Relaxed point defects in SrAl2O4 (P21)

Each is one defect in a periodic cell, named by the atoms that it adds and removes. Nearby atoms may have rearranged, and its site needn't be the most stable one. Unless it was free, the lattice is the bulk crystal's, which may come from another functional.

One interstitial Mg atom (Al16MgO32Sr8, charge +2), relaxed in r2SCAN:
57
Lattice="-4.6544 0 -8.4259 5.6739 0 -8.4329 5.1642 -8.8085 -0.0035" pbc="T T T"
Al 4.641 -7.319 -15.31
Al 2.314 -3.008 -15.233
O 5.404 -8.611 -14.339
O 2.561 -4.303 -14.086
O 0.279 -2.044 -12.768
Sr 2.343 -0.271 -12.799
Mg 4.609 -7.482 -12.718
Sr 4.654 -4.283 -12.67
O 6.346 -6.504 -12.557
O 4.216 -8.806 -11.305
Al -0.267 -1.638 -11.155
O 3.585 -6.256 -11.069
Al 4.791 -1.606 -11.065
O 4.046 -0.041 -11.09
Al 1.805 -6.033 -10.972
Al 6.919 -5.998 -10.909
O 6.346 -4.347 -10.779
O -1.415 -2.863 -10.696
O 3.748 -2.931 -10.657
O 1.256 -4.412 -10.631
Al 4.361 -7.512 -10.063
O 1.155 -1.61 -10.132
Al 2.149 -3.058 -9.975
O 0.934 -7.153 -9.945
O 6.045 -7.085 -9.85
Sr -0.476 -4.384 -8.694
Sr 4.767 -4.356 -8.655
O 3.728 -7.859 -8.509
O 8.997 -7.874 -8.475
O 7.442 -3.533 -8.413
O 2.41 -3.47 -8.288
Sr -3.68 -0.058 -8.192
Sr 1.585 -0.13 -8.218
O 5.307 -2.44 -7.082
Al 4.135 -7.394 -6.85
O 0.131 -2.743 -6.927
O 0.032 -5.953 -6.781
O 5.201 -5.996 -6.817
Al 1.847 -3.092 -6.67
O -2.483 -1.544 -6.356
O 5.1 -8.753 -6.272
O 2.627 -1.591 -6.111
Al -0.759 -1.542 -6.055
O 2.589 -7.268 -6.038
Al 4.373 -1.524 -5.919
O 7.927 -7.068 -5.788
Al 1.425 -6.015 -5.709
Al 6.556 -5.92 -5.701
O 2.105 -4.42 -5.554
O -0.507 -1.881 -4.342
O 5.865 -6.397 -4.159
Sr 1.3 -0.126 -4.157
Sr 4.109 -4.503 -4.084
O 2.991 -6.04 -2.275
O 0.678 -1.542 -1.827
Al 3.855 -7.456 -1.684
Al 1.618 -3.028 -1.662

One interstitial Mg atom (Al16MgO32Sr8), loosely relaxed in r2SCAN:
57
Lattice="-4.6544 0 -8.4259 5.6739 0 -8.4329 5.1642 -8.8085 -0.0035" pbc="T T T"
Al 4.506 -7.259 -15.353
Al 2.309 -2.981 -15.215
O 5.377 -8.603 -14.388
O 2.539 -4.251 -14.055
Mg 4.687 -7.536 -12.753
Sr 2.311 -0.264 -12.803
O 0.229 -1.98 -12.75
Sr 4.562 -4.4 -12.56
O 6.485 -6.562 -12.535
O 4.181 -8.76 -11.196
O 4.093 -0.04 -11.207
Al -0.307 -1.606 -11.12
Al 4.775 -1.635 -11.076
Al 1.859 -5.995 -10.94
Al 6.991 -6.031 -10.887
O 6.379 -4.389 -10.745
O -1.445 -2.854 -10.704
O 3.588 -6.013 -10.566
O 1.184 -4.406 -10.624
O 3.704 -2.913 -10.62
O 1.03 -7.271 -10.082
O 1.139 -1.614 -10.128
Al 4.382 -7.47 -9.968
O 6.092 -7.132 -9.881
Al 2.104 -3.071 -9.947
Sr -0.557 -4.402 -8.681
Sr 4.738 -4.421 -8.624
O 9.284 -8.125 -8.5
O 3.862 -7.916 -8.394
O 7.438 -3.481 -8.399
O 2.38 -3.524 -8.279
Sr 1.606 -0.073 -8.171
Sr 1.466 -8.79 -8.122
O 7.482 -6.791 -7.142
O 0.114 -2.715 -6.958
O 5.29 -2.459 -7.042
O 0.121 -6.031 -6.937
Al 4.152 -7.374 -6.737
Al 1.813 -3.114 -6.671
O 4.996 -5.842 -6.557
O -2.473 -1.527 -6.324
O 5.101 -8.733 -6.125
O 2.608 -1.626 -6.133
O 2.551 -7.327 -6.044
Al -0.743 -1.544 -6.007
Al 4.339 -1.495 -5.932
Al 6.689 -5.95 -5.817
Al 1.407 -6.048 -5.737
O 2.073 -4.443 -5.555
O -0.487 -1.983 -4.323
O 6.06 -6.361 -4.176
Sr 4.233 -4.535 -4.227
Sr 1.258 -0.027 -4.002
O 3.061 -6.079 -2.182
O 0.64 -1.555 -1.804
Al 3.935 -7.536 -1.687
Al 1.595 -3.023 -1.652

One interstitial Mg atom (Al16MgO32Sr8, charge +1, atomic moments summing to 0.4 μB), loosely relaxed in r2SCAN:
57
Lattice="-4.6544 0 -8.4259 5.6739 0 -8.4329 5.1642 -8.8085 -0.0035" pbc="T T T"
Al 4.552 -7.335 -15.392
Al 2.302 -3.006 -15.25
O 5.324 -8.589 -14.344
O 2.532 -4.318 -14.134
O 0.266 -1.992 -12.756
Sr 2.354 -0.284 -12.818
Mg 4.755 -7.519 -12.72
Sr 4.544 -4.385 -12.577
O 6.512 -6.589 -12.509
O 4.247 -8.731 -11.231
Al -0.27 -1.59 -11.13
Al 4.813 -1.607 -11.102
Al 1.864 -5.977 -10.918
Al 6.985 -6.006 -10.87
O 6.382 -4.359 -10.793
O -1.412 -2.837 -10.712
O 3.604 -6.015 -10.594
O 1.217 -4.367 -10.648
O 3.731 -2.874 -10.633
O 1.169 -1.575 -10.134
Al 4.399 -7.457 -9.968
O 1.005 -7.173 -9.983
Al 2.131 -3.034 -9.959
O 6.097 -7.046 -9.777
Sr -0.497 -4.37 -8.698
Sr 4.731 -4.39 -8.676
O 9.196 -8.072 -8.54
O 3.83 -7.984 -8.439
O 7.441 -3.503 -8.432
O 2.389 -3.504 -8.289
Sr -3.678 -0.058 -8.189
Sr 1.554 -0.108 -8.136
O 5.297 -2.431 -7.072
O 0.139 -2.688 -6.988
Al 4.085 -7.403 -6.794
O -0.033 -5.972 -6.786
O 4.973 -5.891 -6.651
Al 1.828 -3.109 -6.674
O 7.535 -7.169 -6.542
O -2.484 -1.566 -6.333
O 5.032 -8.734 -6.137
O 2.475 -7.329 -6.126
O 2.613 -1.629 -6.095
Al -0.758 -1.56 -6.03
Al 4.35 -1.511 -5.923
Al 6.538 -5.948 -5.794
Al 1.378 -6.038 -5.723
O 2.069 -4.448 -5.566
O -0.47 -1.982 -4.348
O 6.049 -6.371 -4.146
Sr 4.161 -4.504 -4.142
Sr 1.318 -0.06 -4.132
O -1.518 -0.002 -2.809
O 3.058 -6.037 -2.197
O 0.688 -1.532 -1.849
Al 3.936 -7.493 -1.716
Al 1.62 -3.017 -1.683
